Relaxed surfaces of W2AlB2 (Cmmm)

Miller indices refer to the conventional cell with roughly a = 3.1 Å, b = 11.6 Å, c = 3.1 Å. A slab's termination, or an adsorbate's site, needn't be the most stable one. Unless it was free, the lattice is the bulk crystal's, which may come from another functional.

A (010) slab (4 Al, 8 B and 8 W atoms), relaxed in r2SCAN:
20
Lattice="3.0764 0 0 0 6.2431 0 0 0 26.2778" pbc="T T F"
Al 0 0 7.481
W 1.538 1.575 9.046
W 1.538 4.669 9.046
B 0 3.122 9.72
B 0 0 9.761
B 1.538 0 10.745
B 1.538 3.122 10.79
W 0 1.565 11.476
W 0 4.678 11.476
Al 1.538 0 13.13
Al 1.538 3.122 13.148
W 0 1.556 14.802
W 0 4.687 14.802
B 1.538 0 15.488
B 1.538 3.122 15.533
B 0 3.122 16.517
B 0 0 16.558
W 1.538 1.547 17.232
W 1.538 4.696 17.232
Al 0 3.122 18.797

A (010) slab with H2O added as an adsorbate (8 Al, 16 B, 2 H, 1 O and 16 W atoms), relaxed in r2SCAN with the first 22 atoms held:
43
Lattice="6.1527 0 0 0 6.2431 0 0 0 26.2778" pbc="T T F"
Al 0 0 6.231
Al 3.076 0 6.231
W 1.538 1.575 7.796
W 4.615 1.575 7.796
W 1.538 4.669 7.796
W 4.615 4.669 7.796
B 0 0 8.511
B 3.076 0 8.511
B 0 3.122 8.47
B 3.076 3.122 8.47
B 1.538 0 9.495
B 4.615 0 9.495
B 1.538 3.122 9.54
B 4.615 3.122 9.54
W 0 1.565 10.226
W 3.076 1.565 10.226
W 0 4.678 10.226
W 3.076 4.678 10.226
Al 1.538 0 11.88
Al 4.615 0 11.88
Al 1.538 3.122 11.898
Al 4.615 3.122 11.898
W 0 1.554 13.545
W 0 4.689 13.546
W 3.077 1.557 13.552
W 3.077 4.687 13.55
B 1.537 6.242 14.233
B 4.615 6.242 14.232
B 1.539 3.124 14.273
B 4.614 3.124 14.274
B 0 0.002 15.302
B 0 3.119 15.251
B 3.076 3.127 15.268
B 3.077 6.239 15.31
W 1.534 1.548 15.974
W 4.619 1.548 15.975
W 1.525 4.697 15.984
W 4.628 4.697 15.985
Al 3.075 3.129 17.541
Al 0.002 3.138 17.565
H 5.379 1.835 19.447
H 0.77 1.831 19.455
O 0 2.427 19.465

A (010) slab with H2O added as an adsorbate (8 Al, 16 B, 2 H, 1 O and 16 W atoms), relaxed in r2SCAN with the first 22 atoms held:
43
Lattice="6.1527 0 0 0 6.2431 0 0 0 26.2778" pbc="T T F"
Al 0 0 6.231
Al 3.076 0 6.231
W 1.538 1.575 7.796
W 4.615 1.575 7.796
W 1.538 4.669 7.796
W 4.615 4.669 7.796
B 0 0 8.511
B 3.076 0 8.511
B 0 3.122 8.47
B 3.076 3.122 8.47
B 1.538 0 9.495
B 4.615 0 9.495
B 1.538 3.122 9.54
B 4.615 3.122 9.54
W 0 1.565 10.226
W 3.076 1.565 10.226
W 0 4.678 10.226
W 3.076 4.678 10.226
Al 1.538 0 11.88
Al 4.615 0 11.88
Al 1.538 3.122 11.898
Al 4.615 3.122 11.898
W 0.005 1.56 13.554
W 3.071 1.56 13.554
W 0.005 4.683 13.554
W 3.071 4.683 13.554
B 1.538 0 14.238
B 4.615 0 14.229
B 1.538 3.122 14.234
B 4.614 3.122 14.28
B 3.082 0 15.285
B 6.147 0 15.285
B 0.014 3.122 15.266
B 3.062 3.122 15.266
W 4.614 1.532 15.982
W 1.538 1.557 15.999
W 1.538 4.686 15.999
W 4.614 4.711 15.983
Al 3.169 3.121 17.559
Al 6.06 3.121 17.559
O 1.538 0 17.739
H 0.727 0 18.278
H 2.351 -0.001 18.277

A (010) slab with H2O added as an adsorbate (8 Al, 16 B, 2 H, 1 O and 16 W atoms), relaxed in r2SCAN with the first 22 atoms held:
43
Lattice="6.1527 0 0 0 6.2431 0 0 0 26.2778" pbc="T T F"
Al 0 0 6.231
Al 3.076 0 6.231
W 1.538 1.575 7.796
W 4.615 1.575 7.796
W 1.538 4.669 7.796
W 4.615 4.669 7.796
B 0 0 8.511
B 3.076 0 8.511
B 0 3.122 8.47
B 3.076 3.122 8.47
B 1.538 0 9.495
B 4.615 0 9.495
B 1.538 3.122 9.54
B 4.615 3.122 9.54
W 0 1.565 10.226
W 3.076 1.565 10.226
W 0 4.678 10.226
W 3.076 4.678 10.226
Al 1.538 0 11.88
Al 4.615 0 11.88
Al 1.538 3.122 11.898
Al 4.615 3.122 11.898
W 0 1.555 13.542
W 3.076 1.555 13.542
W 0.007 4.687 13.557
W 3.069 4.687 13.557
B 4.615 6.235 14.228
B 1.538 0.001 14.252
B 1.538 3.112 14.26
B 4.615 3.119 14.267
B 0.002 3.132 15.259
B 3.074 3.132 15.259
B 0.006 6.241 15.305
B 3.071 6.241 15.305
W 4.615 1.526 15.96
W 1.538 1.597 15.962
W 1.538 4.702 16.03
W 4.615 4.701 15.987
Al 3.168 3.085 17.546
Al 6.061 3.085 17.546
O 1.538 5.748 18.126
H 0.757 0.091 18.179
H 2.32 0.091 18.179

A (010) slab with NH3 added as an adsorbate (8 Al, 16 B, 3 H, 1 N and 16 W atoms), relaxed in r2SCAN with the first 22 atoms held:
44
Lattice="6.1527 0 0 0 6.2431 0 0 0 26.2778" pbc="T T F"
Al 0 0 6.231
Al 3.076 0 6.231
W 1.538 1.575 7.796
W 4.615 1.575 7.796
W 1.538 4.669 7.796
W 4.615 4.669 7.796
B 0 0 8.511
B 3.076 0 8.511
B 0 3.122 8.47
B 3.076 3.122 8.47
B 1.538 0 9.495
B 4.615 0 9.495
B 1.538 3.122 9.54
B 4.615 3.122 9.54
W 0 1.565 10.226
W 3.076 1.565 10.226
W 0 4.678 10.226
W 3.076 4.678 10.226
Al 1.538 0 11.88
Al 4.615 0 11.88
Al 1.538 3.122 11.898
Al 4.615 3.122 11.898
W 0 1.554 13.545
W 0 4.689 13.545
W 3.077 1.557 13.551
W 3.077 4.686 13.551
B 1.538 0 14.23
B 4.616 0 14.231
B 1.54 3.121 14.273
B 4.613 3.121 14.274
B 0 3.122 15.249
B 0 0 15.299
B 3.077 0 15.309
B 3.077 3.121 15.27
W 1.526 1.546 15.979
W 4.628 1.547 15.979
W 1.526 4.697 15.978
W 4.628 4.697 15.979
Al 3.077 3.124 17.544
Al 6.152 3.121 17.57
N 0.017 3.144 19.621
H 0.76 2.541 19.964
H 5.278 2.82 19.986
H 0.185 4.089 19.951

A (010) slab with NH3 added as an adsorbate (8 Al, 16 B, 3 H, 1 N and 16 W atoms), relaxed in r2SCAN with the first 22 atoms held:
44
Lattice="6.1527 0 0 0 6.2431 0 0 0 26.2778" pbc="T T F"
Al 0 0 6.231
Al 3.076 0 6.231
W 1.538 1.575 7.796
W 4.615 1.575 7.796
W 1.538 4.669 7.796
W 4.615 4.669 7.796
B 0 0 8.511
B 3.076 0 8.511
B 0 3.122 8.47
B 3.076 3.122 8.47
B 1.538 0 9.495
B 4.615 0 9.495
B 1.538 3.122 9.54
B 4.615 3.122 9.54
W 0 1.565 10.226
W 3.076 1.565 10.226
W 0 4.678 10.226
W 3.076 4.678 10.226
Al 1.538 0 11.88
Al 4.615 0 11.88
Al 1.538 3.122 11.898
Al 4.615 3.122 11.898
W 0.001 1.554 13.54
W 3.075 1.554 13.54
W 0.01 4.687 13.558
W 3.067 4.687 13.558
B 4.615 6.232 14.222
B 1.538 0 14.263
B 1.538 3.113 14.261
B 4.615 3.122 14.262
B 0.006 3.138 15.259
B 3.071 3.138 15.259
B 0.008 6.241 15.307
B 3.069 6.241 15.307
W 4.615 1.525 15.944
W 1.538 1.6 15.958
W 4.615 4.704 15.982
W 1.538 4.714 16.062
Al 3.19 3.065 17.541
Al 6.039 3.065 17.541
N 1.538 5.713 18.147
H 0.712 0.063 18.245
H 2.364 0.063 18.245
H 1.538 5.059 18.926
